Relaxed point defects in LaPtSn (Pnma)

Each is one defect in a periodic cell, named by the atoms that it adds and removes. Nearby atoms may have rearranged, and its site needn't be the most stable one. Unless it was free, the lattice is the bulk crystal's, which may come from another functional.

One La vacancy (La15Pt16Sn16), relaxed in r2SCAN:
47
Lattice="-7.6245 0 8.1054 7.6245 -9.388 0 15.249 -18.776 16.2108" pbc="T T T"
Pt 6.041 -8.214 0.809
La 3.653 -5.862 1.548
La 7.484 -10.485 2.592
Pt 2.221 -3.499 3.309
Sn 5.085 -8.214 3.408
Sn 2.449 -5.879 4.689
Pt 5.283 -10.613 4.786
La 0.127 -3.574 5.624
La 4.006 -8.214 6.502
Sn 6.429 -10.442 7.284
Pt 1.583 -5.892 7.341
Sn -1.335 -5.886 7.463
Sn 8.939 -12.971 8.79
Pt 6.063 -12.865 8.807
Sn 1.308 -8.214 8.786
Pt 13.597 -17.602 8.854
La 11.341 -15.301 9.635
La 3.716 -10.516 9.635
La 15.117 -19.932 10.507
La 7.484 -15.332 10.697
Sn 5.125 -12.876 11.441
Pt 9.845 -12.93 11.415
Pt 2.386 -8.214 11.367
Sn 12.821 -17.602 11.518
Sn 10.103 -15.271 12.824
Sn 2.478 -10.546 12.824
Pt 13.069 -19.96 12.899
Pt 5.283 -15.204 12.891
La 7.752 -12.855 13.729
La 11.481 -17.602 14.591
La 3.968 -12.935 14.632
Sn 6.429 -15.375 15.39
Pt 9.287 -15.186 15.46
Pt 1.662 -10.631 15.46
Sn 13.914 -19.931 15.569
Sn 8.858 -17.602 16.686
Pt 13.688 -22.34 16.913
Sn 16.563 -22.234 16.896
La 11.277 -19.955 17.759
La 15.117 -24.661 18.613
Pt 9.766 -17.602 19.443
Sn 12.749 -22.329 19.546
Sn 10.074 -19.938 20.9
Pt 13.069 -24.633 21.004
La 7.757 -17.602 21.851
La 11.593 -22.27 22.737
Pt 9.208 -19.925 23.552

One Pt vacancy (La16Pt15Sn16), relaxed in r2SCAN:
47
Lattice="-7.6245 0 8.1054 7.6245 -9.388 0 15.249 -18.776 16.2108" pbc="T T T"
Pt 6.018 -8.214 0.738
La 3.685 -5.875 1.568
La 7.454 -10.628 2.429
Pt 2.203 -3.534 3.319
Sn 5.17 -8.214 3.376
Sn 2.496 -5.864 4.735
Pt 5.4 -10.563 4.785
La 0.106 -3.519 5.648
La 3.902 -8.214 6.551
Sn 6.266 -10.561 7.436
Sn -1.342 -5.883 7.398
Pt 1.578 -5.873 7.36
Pt 13.658 -17.602 8.825
Pt 6.031 -12.914 8.847
Sn 8.982 -12.916 8.763
Sn 1.282 -8.214 8.771
La 11.324 -15.291 9.749
La 3.7 -10.526 9.749
La 7.454 -15.189 10.534
La 15.162 -20.004 10.572
Pt 9.828 -12.895 11.424
Sn 12.986 -17.602 11.473
Sn 5.12 -12.904 11.487
Sn 10.037 -15.256 12.837
Sn 2.413 -10.561 12.837
Pt 12.94 -19.929 12.874
Pt 5.4 -15.254 12.891
La 7.731 -12.91 13.753
La 0.087 -8.214 13.762
La 11.561 -17.602 14.613
La 3.931 -12.904 14.634
Sn 13.907 -19.934 15.504
Sn 6.266 -15.256 15.541
Pt 9.224 -15.258 15.485
Pt 1.599 -10.559 15.485
Sn 16.607 -22.288 16.868
Sn 8.926 -17.602 16.894
Pt 13.655 -22.291 16.952
La 11.309 -19.942 17.779
La 15.162 -24.589 18.678
Pt 9.885 -17.602 19.519
Sn 12.744 -22.301 19.592
Sn 10.12 -19.953 20.946
Pt 12.94 -24.664 20.979
La 7.79 -17.602 21.818
La 11.556 -22.301 22.739
Pt 9.202 -19.944 23.571

One Sn vacancy (La16Pt16Sn15), relaxed in r2SCAN:
47
Lattice="-7.6245 0 8.1054 7.6245 -9.388 0 15.249 -18.776 16.2108" pbc="T T T"
La 3.696 -5.887 1.564
La 7.608 -10.333 2.28
Pt 2.254 -3.546 3.307
Sn 5.139 -8.214 3.419
Sn 2.539 -5.881 4.708
Pt 5.408 -10.566 4.779
La 0.125 -3.503 5.618
La 3.889 -8.214 6.574
Pt 1.571 -5.762 7.325
Sn 6.293 -10.558 7.428
Sn -1.337 -5.853 7.398
Pt 13.59 -17.602 8.841
Pt 6.06 -12.904 8.842
Sn 8.933 -12.872 8.839
La 11.29 -15.317 9.681
La 3.666 -10.5 9.681
La -0.016 -6.096 10.385
La 15.12 -19.88 10.609
Sn 5.181 -12.932 11.444
Pt 9.879 -12.883 11.413
Sn 12.812 -17.602 11.525
Pt 2.223 -8.214 11.498
Sn 10.1 -15.206 12.824
Sn 2.475 -10.611 12.824
Pt 13.008 -19.987 12.885
Pt 5.408 -15.251 12.884
La 7.749 -12.926 13.724
La 0.117 -8.214 13.726
La 11.555 -17.602 14.608
La 3.951 -12.927 14.649
Sn 13.912 -19.963 15.503
Sn 6.293 -15.259 15.533
Pt 9.223 -15.241 15.466
Pt 1.598 -10.576 15.466
Pt 21.03 -26.99 16.903
Pt 13.685 -22.301 16.947
Sn 16.558 -22.333 16.944
Sn 8.943 -17.602 16.864
La 11.32 -19.93 17.775
La 15.12 -24.713 18.714
Sn 12.805 -22.273 19.55
Pt 9.814 -17.602 19.542
Sn 10.164 -19.936 20.919
Pt 13.008 -24.606 20.99
La 7.829 -17.602 21.993
La 11.576 -22.278 22.755
Pt 9.195 -20.055 23.536
